Relaxed structures: P-3m1 La2O2Se(0001) on Cmcm Ta3N5(001)

6 cells of La2O2Se(0001) on 4 of Ta3N5(001), with [11-20] along [100]; the film is strained by −3.2% and −4.9% in the plane and +3.5% along its normal. The learned potential PET-MAD placed the film on the substrate, for up to three pairs of terminations. DFT then relaxed up to 6 Å on each side of the interface, with the rest of the substrate held and the rest of the film rigid, and the same atoms of each slab alone.

The interface (36 La, 100 N, 36 O, 18 Se and 60 Ta atoms), relaxed in r2SCAN+rVV10:
250
Lattice="3.874 0 0 0 20.4808 0 0 0 60.48" pbc="T T F"
N 1.934 2.02 6.915
N 3.871 7.14 6.915
N 1.934 12.26 6.915
N 3.871 17.38 6.915
Ta 3.871 1.461 7.18
Ta 1.934 6.581 7.18
Ta 3.871 11.702 7.18
Ta 1.934 16.822 7.18
N 1.935 4.817 7.637
N 3.872 9.937 7.637
N 1.935 15.057 7.637
N 3.872 20.177 7.637
Ta 1.936 3.241 8.74
Ta 3.873 8.361 8.74
Ta 1.936 13.481 8.74
Ta 3.873 18.601 8.74
N 3.873 2.507 8.85
N 1.936 7.627 8.85
N 3.873 12.748 8.85
N 1.936 17.868 8.85
N 1.939 4.658 10.248
N 0.002 9.778 10.248
N 1.939 14.898 10.248
N 0.002 20.018 10.248
N 1.937 1.987 10.652
N 3.873 7.107 10.652
N 1.937 12.227 10.652
N 3.873 17.347 10.652
Ta 0.002 1.381 10.849
Ta 1.94 6.501 10.849
Ta 0.002 11.621 10.849
Ta 1.94 16.741 10.849
Ta 1.937 3.752 12.062
Ta 0 8.872 12.062
Ta 1.937 13.992 12.062
Ta 0 19.112 12.062
N 0 3.158 12.202
N 1.937 8.278 12.202
N 0 13.398 12.202
N 1.937 18.518 12.202
N 0 0.482 12.669
N 1.937 5.602 12.669
N 0 10.722 12.669
N 1.937 15.842 12.669
Ta 0 2.016 14.013
N 1.937 2.694 14.013
Ta 1.937 7.136 14.013
N 0 7.814 14.013
Ta 0 12.257 14.013
N 1.937 12.934 14.013
Ta 1.937 17.377 14.013
N 0 18.054 14.013
N 0 0.482 15.357
N 1.937 5.602 15.357
N 0 10.722 15.357
N 1.937 15.842 15.357
N 0 3.158 15.825
N 1.937 8.278 15.825
N 0 13.398 15.825
N 1.937 18.518 15.825
Ta 1.937 3.752 15.965
Ta 0 8.872 15.965
Ta 1.937 13.992 15.965
Ta 0 19.112 15.965
Ta 0 1.369 17.198
Ta 1.937 6.489 17.198
Ta 0 11.609 17.198
Ta 1.937 16.729 17.198
N 1.937 1.963 17.338
N 0 7.083 17.338
N 1.937 12.203 17.338
N 0 17.323 17.338
N 1.937 4.639 17.805
N 0 9.759 17.805
N 1.937 14.879 17.805
N 0 19.999 17.805
N 0 2.426 19.149
Ta 1.937 3.104 19.149
N 1.937 7.547 19.149
Ta 0 8.224 19.149
N 0 12.667 19.149
Ta 1.937 13.344 19.149
N 1.937 17.787 19.149
Ta 0 18.464 19.149
N 1.937 4.639 20.493
N 0 9.759 20.493
N 1.937 14.879 20.493
N 0 19.999 20.493
N 1.937 1.963 20.961
N 0 7.083 20.961
N 1.937 12.203 20.961
N 0 17.323 20.961
Ta 0 1.369 21.101
Ta 1.937 6.489 21.101
Ta 0 11.609 21.101
Ta 1.937 16.729 21.101
Ta 1.937 3.752 22.334
Ta 0 8.872 22.334
Ta 1.937 13.992 22.334
Ta 0 19.112 22.334
N 0 3.158 22.474
N 1.937 8.278 22.474
N 0 13.398 22.474
N 1.937 18.518 22.474
N 0 0.482 22.941
N 1.937 5.602 22.941
N 0 10.722 22.941
N 1.937 15.842 22.941
Ta 0 2.016 24.285
N 1.937 2.694 24.285
Ta 1.937 7.136 24.285
N 0 7.814 24.285
Ta 0 12.257 24.285
N 1.937 12.934 24.285
Ta 1.937 17.377 24.285
N 0 18.054 24.285
N 0 0.482 25.629
N 1.937 5.602 25.629
N 0 10.722 25.629
N 1.937 15.842 25.629
N 0 3.158 26.097
N 1.937 8.278 26.097
N 0 13.398 26.097
N 1.937 18.518 26.097
Ta 1.937 3.752 26.237
Ta 0 8.872 26.237
Ta 1.937 13.992 26.237
Ta 0 19.112 26.237
Ta 0.021 1.358 27.438
Ta 3.853 11.598 27.438
Ta 1.976 6.537 27.457
Ta 1.899 16.777 27.457
N 1.97 1.959 27.587
N 0.049 7.103 27.634
N 1.905 12.2 27.587
N 3.825 17.343 27.634
N 1.976 4.664 28.072
N 0.059 9.766 28.083
N 1.899 14.904 28.072
N 3.815 20.007 28.083
N 0.087 2.478 29.346
N 3.787 12.719 29.346
Ta 2.027 3.166 29.402
Ta 1.848 13.406 29.402
N 2.054 7.59 29.455
N 1.82 17.83 29.455
Ta 0.086 8.339 29.593
Ta 3.788 18.579 29.593
N 2.081 4.538 30.834
N 1.792 14.779 30.834
N 3.71 9.763 30.884
N 0.165 20.003 30.884
Ta 0.114 1.367 31.053
N 2.064 1.882 31.126
Ta 2.127 6.365 31.145
Ta 3.761 11.608 31.053
N 1.811 12.122 31.126
Ta 1.748 16.606 31.145
N 0.204 6.968 31.288
N 3.67 17.209 31.289
O 0.225 2.099 32.972
O 3.649 12.34 32.972
O 2.33 5.956 33.118
O 1.545 16.197 33.118
La 2.226 3.492 33.189
La 1.648 13.733 33.191
O 0.946 9.119 33.617
O 2.931 19.36 33.617
La 0.471 6.952 34.04
La 3.404 17.193 34.04
La 2.879 10.23 34.076
La 0.998 20.471 34.077
Se 0.752 4.518 35.782
Se 3.125 14.758 35.781
Se 2.874 1.266 36.015
Se 1.003 11.507 36.014
Se 2.708 8.02 36.144
Se 1.169 18.261 36.143
La 0.961 2.352 38.104
La 2.884 5.743 38.11
La 2.915 12.593 38.104
La 0.992 15.983 38.11
La 0.933 9.196 38.168
La 2.944 19.437 38.168
O 0.97 0.089 38.8
O 2.907 3.502 38.8
O 0.97 6.916 38.8
O 2.907 10.329 38.8
O 0.97 13.743 38.8
O 2.907 17.156 38.8
O 0.968 2.344 40.616
O 2.905 5.757 40.616
O 0.968 9.171 40.616
O 2.905 12.584 40.616
O 0.968 15.998 40.616
O 2.905 19.411 40.616
La 0.969 0.079 41.289
La 2.906 3.492 41.289
La 0.969 6.906 41.289
La 2.906 10.319 41.289
La 0.969 13.732 41.289
La 2.906 17.146 41.289
Se 2.906 1.216 43.408
Se 0.97 4.629 43.408
Se 2.906 8.043 43.408
Se 0.97 11.456 43.408
Se 2.906 14.87 43.408
Se 0.97 18.283 43.408
La 0.97 2.354 45.53
La 2.906 5.768 45.53
La 0.97 9.181 45.53
La 2.906 12.595 45.53
La 0.97 16.008 45.53
La 2.906 19.422 45.53
O 0.97 0.089 46.201
O 2.907 3.502 46.201
O 0.97 6.916 46.201
O 2.907 10.329 46.201
O 0.97 13.743 46.201
O 2.907 17.156 46.201
O 0.968 2.344 48.017
O 2.905 5.757 48.017
O 0.968 9.171 48.017
O 2.905 12.584 48.017
O 0.968 15.998 48.017
O 2.905 19.411 48.017
La 0.969 0.079 48.689
La 2.906 3.492 48.689
La 0.969 6.906 48.689
La 2.906 10.319 48.689
La 0.969 13.732 48.689
La 2.906 17.146 48.689
Se 2.909 1.217 50.819
Se 0.972 4.631 50.819
Se 2.909 8.044 50.819
Se 0.972 11.458 50.819
Se 2.909 14.871 50.819
Se 0.972 18.285 50.819
La 0.97 2.363 52.951
La 2.907 5.777 52.951
La 0.97 9.19 52.951
La 2.907 12.604 52.951
La 0.97 16.017 52.951
La 2.907 19.431 52.951
O 0.972 0.096 53.567
O 2.909 3.509 53.567
O 0.972 6.923 53.567
O 2.909 10.336 53.567
O 0.972 13.75 53.567
O 2.909 17.163 53.567

The strained slab of P-3m1 La2O2Se(0001) alone (36 La, 36 O and 18 Se atoms), relaxed in r2SCAN+rVV10:
90
Lattice="3.874 0 0 0 20.4808 0 0 0 33.6" pbc="T T F"
O 0.972 2.311 6.656
O 2.909 5.724 6.656
O 0.972 9.138 6.656
O 2.909 12.551 6.656
O 0.972 15.965 6.656
O 2.908 19.378 6.656
La 0.971 0.045 7.286
La 2.908 3.458 7.286
La 0.971 6.872 7.286
La 2.908 10.285 7.286
La 0.971 13.699 7.286
La 2.908 17.112 7.286
Se 2.908 1.188 9.398
Se 0.971 4.602 9.398
Se 2.908 8.016 9.398
Se 0.971 11.429 9.398
Se 2.908 14.842 9.398
Se 0.971 18.256 9.398
La 0.97 2.333 11.514
La 2.908 5.746 11.514
La 0.971 9.16 11.514
La 2.908 12.573 11.514
La 0.971 15.986 11.514
La 2.908 19.4 11.514
O 0.971 0.071 12.19
O 2.908 3.484 12.19
O 0.971 6.898 12.19
O 2.908 10.312 12.19
O 0.971 13.725 12.19
O 2.908 17.138 12.19
O 0.969 2.326 14.006
O 2.906 5.739 14.006
O 0.969 9.153 14.006
O 2.906 12.566 14.006
O 0.969 15.98 14.006
O 2.906 19.393 14.006
La 0.971 0.061 14.678
La 2.908 3.474 14.678
La 0.971 6.888 14.678
La 2.908 10.301 14.678
La 0.971 13.715 14.678
La 2.908 17.128 14.678
Se 2.908 1.198 16.797
Se 0.971 4.612 16.797
Se 2.908 8.025 16.797
Se 0.971 11.439 16.797
Se 2.908 14.852 16.797
Se 0.971 18.265 16.797
La 0.971 2.337 18.919
La 2.908 5.75 18.919
La 0.971 9.163 18.919
La 2.908 12.577 18.919
La 0.971 15.99 18.919
La 2.908 19.404 18.919
O 0.971 0.071 19.59
O 2.908 3.484 19.59
O 0.971 6.898 19.59
O 2.908 10.312 19.59
O 0.971 13.725 19.59
O 2.908 17.138 19.59
O 0.969 2.326 21.406
O 2.906 5.739 21.406
O 0.969 9.153 21.406
O 2.906 12.566 21.406
O 0.969 15.98 21.406
O 2.906 19.393 21.406
La 0.971 0.061 22.078
La 2.908 3.474 22.078
La 0.971 6.888 22.078
La 2.908 10.301 22.078
La 0.971 13.715 22.078
La 2.908 17.128 22.078
Se 2.91 1.2 24.208
Se 0.973 4.613 24.208
Se 2.91 8.027 24.208
Se 0.973 11.44 24.208
Se 2.91 14.854 24.208
Se 0.973 18.267 24.208
La 0.972 2.346 26.34
La 2.909 5.759 26.34
La 0.972 9.172 26.34
La 2.909 12.586 26.34
La 0.972 15.999 26.34
La 2.909 19.413 26.34
O 0.974 0.078 26.956
O 2.91 3.492 26.956
O 0.974 6.905 26.956
O 2.91 10.319 26.956
O 0.974 13.732 26.956
O 2.91 17.146 26.956
